Relaxed point defects in ZrSb2 (I4/mcm)

Each is one defect in a periodic cell, named by the atoms that it adds and removes. Nearby atoms may have rearranged, and its site needn't be the most stable one. Unless it was free, the lattice is the bulk crystal's, which may come from another functional.

One Zr vacancy (Sb32Zr15), relaxed in r2SCAN:
47
Lattice="6.8337 -6.8337 6.2802 6.8337 6.8337 6.2802 -6.8337 6.8337 6.2802" pbc="T T T"
Sb 2.393 -1.037 3.13
Sb 1.037 2.393 3.13
Zr 0 0 4.545
Zr -3.392 3.441 4.71
Zr 3.441 3.392 4.71
Sb 4.404 -1.011 6.246
Sb 1.011 4.404 6.246
Sb 5.796 -4.441 6.29
Sb 2.39 1.002 6.267
Sb -1.002 2.39 6.267
Sb 5.847 2.415 6.305
Sb -2.415 5.847 6.305
Sb 4.441 5.796 6.29
Zr 3.427 -3.427 7.85
Zr 0 0 7.85
Zr 6.834 0 7.85
Zr -3.427 3.427 7.85
Zr 3.427 3.427 7.85
Zr 0 6.834 7.85
Sb 5.847 -2.415 9.395
Sb 2.39 -1.002 9.434
Sb 1.002 2.39 9.434
Sb 7.82 2.415 9.395
Sb 5.796 4.441 9.41
Sb 2.415 5.847 9.395
Sb -2.415 7.82 9.395
Sb 4.441 7.871 9.41
Sb 9.264 -1.011 9.455
Sb 4.404 1.011 9.455
Sb -1.011 4.404 9.455
Sb 1.011 9.264 9.455
Zr 6.834 0 10.99
Zr 3.392 3.441 10.99
Zr 10.226 3.392 10.99
Zr 0 6.834 10.99
Zr 0 0 11.156
Sb 5.823 2.43 12.526
Sb 7.835 4.443 12.547
Sb 4.443 5.832 12.547
Sb 2.43 7.845 12.526
Sb 2.393 1.037 12.57
Sb 9.248 0.987 12.585
Sb 0.987 4.419 12.585
Sb 1.037 11.274 12.57
Zr 3.407 3.407 14.13
Sb 5.832 4.443 15.714
Sb 4.443 7.835 15.714

One Sb vacancy (Sb31Zr16), relaxed in r2SCAN:
47
Lattice="6.8337 -6.8337 6.2802 6.8337 6.8337 6.2802 -6.8337 6.8337 6.2802" pbc="T T T"
Zr -0.014 0.028 1.568
Sb 2.4 -1.017 3.14
Sb 1 2.407 3.184
Zr 3.445 -3.431 4.712
Zr 3.425 3.414 4.728
Sb 5.988 -4.263 6.28
Sb 4.481 -1.036 6.28
Sb 2.435 0.986 6.28
Sb -1.015 2.402 6.28
Sb 5.856 2.386 6.28
Sb 0.998 4.415 6.28
Sb 4.432 5.848 6.28
Sb -2.431 5.852 6.28
Zr 3.445 -3.431 7.848
Zr 3.425 3.414 7.832
Zr -0.003 6.842 7.832
Zr 6.825 -0.003 7.89
Sb 2.4 -1.017 9.42
Sb 9.217 -1.033 9.36
Sb 4.415 0.999 9.42
Sb 1 2.407 9.377
Sb 7.842 2.411 9.419
Sb -1.01 4.417 9.377
Sb 5.828 4.426 9.422
Sb -2.418 7.832 9.42
Sb 4.408 7.825 9.434
Sb 1.009 9.244 9.422
Sb 5.824 -2.417 9.464
Sb 2.384 5.801 9.48
Zr -0.014 0.028 10.992
Zr 6.831 0.008 11.008
Zr 3.414 3.408 10.95
Zr -0.009 6.831 10.95
Zr 6.829 6.823 10.999
Zr 3.407 10.246 10.999
Sb 9.265 1.015 12.56
Sb 2.381 1.064 12.56
Sb 5.803 2.44 12.56
Sb 7.852 4.415 12.56
Sb 4.388 5.801 12.56
Sb 2.385 7.805 12.56
Sb 0.999 11.269 12.56
Zr 6.829 6.823 14.122
Zr 3.407 10.246 14.122
Zr 3.414 3.408 14.17
Sb 5.828 4.426 15.699
Sb 4.408 7.825 15.687
